Relaxed structures: Im-3m Ta(100) on Cmcm CaSO4(010)

9 cells of Ta(100) on 2 of CaSO4(010), with [010] along [10-1]; the film is strained by −0.2% and −0.6% in the plane and +0.7% along its normal. The learned potential PET-MAD placed the film on the substrate, for up to three pairs of terminations. DFT then relaxed up to 6 Å on each side of the interface, with the rest of the substrate held and the rest of the film rigid, and the same atoms of each slab alone.

The interface (Ca24O96S24Ta63), relaxed in r2SCAN+rVV10:
207
Lattice="6.9452 6.9712 0 -6.9452 6.9712 0 0 0 43.2" pbc="T T F"
O -4.704 8.713 6.639
O -2.249 8.717 6.629
O 2.242 8.713 6.639
O 4.696 8.717 6.629
S -3.473 8.713 7.435
S 3.472 8.713 7.435
Ca -0.003 1.737 7.517
Ca -0.003 8.708 7.517
O 0.01 4.022 7.724
O 0 6.422 7.72
O 0.01 10.993 7.724
O 0 13.393 7.72
O -3.467 7.513 8.341
O 3.478 7.513 8.341
O -3.47 9.911 8.344
O 3.475 9.911 8.344
S 0.001 5.223 8.566
S 0.001 12.194 8.566
Ca -3.475 5.225 8.835
Ca 3.47 5.225 8.835
O -1.192 5.22 9.467
O 1.187 5.23 9.476
O -1.192 12.192 9.467
O 1.187 12.201 9.476
O -1.188 1.74 9.713
O 1.19 1.741 9.712
O -1.188 8.712 9.713
O 1.19 8.712 9.712
Ca -3.473 8.712 10.52
Ca 3.472 8.712 10.52
S 0.001 1.741 10.589
S 0.001 8.713 10.589
O -3.472 4.044 10.923
O 3.473 4.044 10.923
O -3.473 6.409 10.92
O 3.473 6.409 10.92
O 0.001 0.558 11.474
O 0.002 2.925 11.474
O 0.001 7.529 11.474
O 0.002 9.896 11.474
S -3.473 5.227 11.813
Ca 0 5.228 11.767
S 3.473 5.227 11.813
Ca 0 12.199 11.767
O -4.661 5.228 12.679
O -2.284 5.228 12.679
O 2.284 5.228 12.679
O 4.661 5.228 12.679
O -4.661 8.714 12.812
O -2.284 8.714 12.812
O 2.284 8.714 12.812
O 4.661 8.714 12.812
Ca 0 1.743 13.669
S -3.473 8.714 13.686
Ca 0 8.714 13.669
S 3.473 8.714 13.686
O 0 4.049 14.012
O 0 6.408 14.012
O 0 11.02 14.012
O 0 13.379 14.012
O -3.473 7.534 14.57
O 3.473 7.535 14.57
O -3.473 9.894 14.57
O 3.473 9.894 14.57
Ca -3.473 5.228 14.913
S 0 5.228 14.896
Ca 3.473 5.228 14.913
S 0 12.2 14.896
O -1.188 5.228 15.769
O 1.188 5.228 15.769
O -1.188 12.2 15.769
O 1.188 12.2 15.769
O -1.188 1.743 15.902
O 1.188 1.743 15.902
O -1.188 8.714 15.902
O 1.188 8.714 15.902
S 0 1.743 16.776
Ca -3.473 8.714 16.759
S 0 8.714 16.776
Ca 3.473 8.714 16.759
O -3.473 4.049 17.102
O 3.473 4.049 17.102
O -3.473 6.408 17.102
O 3.473 6.408 17.102
O 0 0.563 17.66
O 0 2.922 17.66
O 0 7.535 17.66
O 0 9.894 17.66
S -3.473 5.228 17.986
Ca 0 5.228 18.003
S 3.473 5.228 17.986
Ca 0 12.2 18.003
O -4.661 5.228 18.859
O -2.284 5.228 18.859
O 2.284 5.228 18.859
O 4.661 5.228 18.859
O -4.661 8.714 18.993
O -2.284 8.714 18.993
O 2.284 8.714 18.993
O 4.661 8.714 18.993
Ca 0 1.745 19.902
S -3.473 8.722 19.867
Ca 0 8.716 19.902
S 3.473 8.707 19.867
O 0.001 4.048 20.179
O 0.001 6.413 20.177
O -0.002 11.019 20.179
O -0.001 13.385 20.177
O -3.473 7.547 20.765
O 3.472 7.522 20.753
O -3.472 9.908 20.753
O 3.473 9.886 20.761
Ca -3.473 5.231 21.032
S -0.002 5.231 21.064
Ca 3.473 5.23 21.097
S 0.002 12.203 21.064
O -1.204 5.232 21.924
O 1.184 5.232 21.948
O -1.184 12.203 21.948
O 1.204 12.203 21.924
O -1.188 1.627 22.168
O 1.188 1.861 22.167
O 1.187 8.6 22.167
O -1.187 8.832 22.167
Ca -3.472 8.731 22.92
Ca 3.472 8.705 22.919
S 0.001 1.746 23.069
S 0 8.718 23.07
O -3.473 4.043 23.191
O -3.473 6.418 23.188
O 3.473 4.049 23.317
O 3.472 6.422 23.325
O 0.14 0.551 23.912
O -0.135 2.945 23.907
O -0.137 7.521 23.911
O 0.136 9.918 23.907
S -3.473 5.231 24.058
Ca -0.051 5.233 24.131
Ca 0.051 12.205 24.132
S 3.472 5.233 24.199
O -4.652 5.236 24.96
O -2.293 5.235 24.96
O 2.234 5.227 25.022
O 4.71 5.228 25.022
Ta -3.473 5.293 27.061
Ta -1.123 2.931 27.178
Ta 1.31 5.275 27.183
Ta -5.802 7.642 27.171
Ta -1.146 7.642 27.171
Ta 3.472 7.687 27.201
Ta -3.473 9.832 27.186
Ta 1.121 9.902 27.178
Ta -1.312 12.246 27.182
Ta -1.122 5.285 28.619
Ta 3.472 9.975 28.649
Ta 1.121 12.256 28.619
Ta 1.166 2.955 28.686
Ta 3.472 5.283 28.742
Ta -3.473 7.566 28.665
Ta 1.16 7.611 28.678
Ta 5.783 7.611 28.678
Ta -1.167 9.927 28.686
Ta -1.154 2.974 30.307
Ta -3.473 5.281 30.316
Ta 1.152 5.286 30.337
Ta -5.798 7.594 30.313
Ta -1.148 7.594 30.313
Ta 3.472 7.64 30.336
Ta -3.473 9.905 30.349
Ta 1.153 9.945 30.307
Ta -1.154 12.257 30.338
Ta 1.156 2.962 32.023
Ta -1.159 5.286 32.023
Ta 3.471 5.286 32.023
Ta -3.474 7.609 32.023
Ta 1.156 7.609 32.023
Ta 5.786 7.609 32.023
Ta -1.159 9.933 32.023
Ta 3.471 9.933 32.023
Ta 1.156 12.257 32.023
Ta -1.161 2.961 33.709
Ta -3.476 5.285 33.709
Ta 1.154 5.285 33.709
Ta -5.791 7.608 33.709
Ta -1.161 7.608 33.709
Ta 3.469 7.608 33.709
Ta -3.476 9.932 33.709
Ta 1.154 9.932 33.709
Ta -1.161 12.256 33.709
Ta 1.151 2.959 35.381
Ta -1.164 5.283 35.381
Ta 3.466 5.283 35.381
Ta -3.479 7.607 35.381
Ta 1.151 7.607 35.381
Ta 5.781 7.607 35.381
Ta -1.164 9.931 35.381
Ta 3.466 9.931 35.381
Ta 1.151 12.254 35.381
Ta -1.166 2.96 36.833
Ta -3.481 5.283 36.833
Ta 1.149 5.283 36.833
Ta -5.796 7.607 36.833
Ta -1.166 7.607 36.833
Ta 3.464 7.607 36.833
Ta -3.481 9.931 36.833
Ta 1.149 9.931 36.833
Ta -1.166 12.255 36.833

The strained slab of Im-3m Ta(100) alone (Ta63), relaxed in r2SCAN+rVV10:
63
Lattice="6.9452 6.9712 0 -6.9452 6.9712 0 0 0 23.04" pbc="T T F"
Ta -1.155 2.981 6.677
Ta -3.47 5.305 6.677
Ta 1.16 5.305 6.677
Ta -5.785 7.628 6.677
Ta -1.155 7.628 6.677
Ta 3.475 7.628 6.677
Ta -3.47 9.952 6.677
Ta 1.16 9.952 6.677
Ta -1.155 12.276 6.677
Ta 1.16 2.981 8.161
Ta -1.155 5.305 8.161
Ta 3.475 5.305 8.161
Ta -3.47 7.629 8.161
Ta 1.16 7.629 8.161
Ta 5.79 7.629 8.161
Ta -1.155 9.952 8.161
Ta 3.475 9.952 8.161
Ta 1.16 12.276 8.161
Ta -1.155 2.981 9.813
Ta -3.47 5.305 9.813
Ta 1.16 5.305 9.813
Ta -5.785 7.629 9.813
Ta -1.155 7.629 9.813
Ta 3.475 7.629 9.813
Ta -3.47 9.952 9.813
Ta 1.16 9.952 9.813
Ta -1.155 12.276 9.813
Ta 1.16 2.981 11.516
Ta -1.155 5.305 11.516
Ta 3.475 5.305 11.516
Ta -3.47 7.628 11.516
Ta 1.16 7.628 11.516
Ta 5.79 7.628 11.516
Ta -1.155 9.952 11.516
Ta 3.475 9.952 11.516
Ta 1.16 12.276 11.516
Ta -1.157 2.98 13.203
Ta -3.472 5.303 13.203
Ta 1.159 5.303 13.203
Ta -5.787 7.627 13.203
Ta -1.157 7.627 13.203
Ta 3.473 7.627 13.203
Ta -3.472 9.951 13.203
Ta 1.159 9.951 13.203
Ta -1.157 12.275 13.203
Ta 1.155 2.978 14.874
Ta -1.16 5.302 14.874
Ta 3.47 5.302 14.874
Ta -3.475 7.626 14.874
Ta 1.155 7.626 14.874
Ta 5.785 7.626 14.874
Ta -1.16 9.95 14.874
Ta 3.47 9.95 14.874
Ta 1.155 12.273 14.874
Ta -1.162 2.979 16.327
Ta -3.477 5.302 16.327
Ta 1.153 5.302 16.327
Ta -5.792 7.626 16.327
Ta -1.162 7.626 16.327
Ta 3.469 7.626 16.327
Ta -3.477 9.95 16.327
Ta 1.153 9.95 16.327
Ta -1.162 12.274 16.327
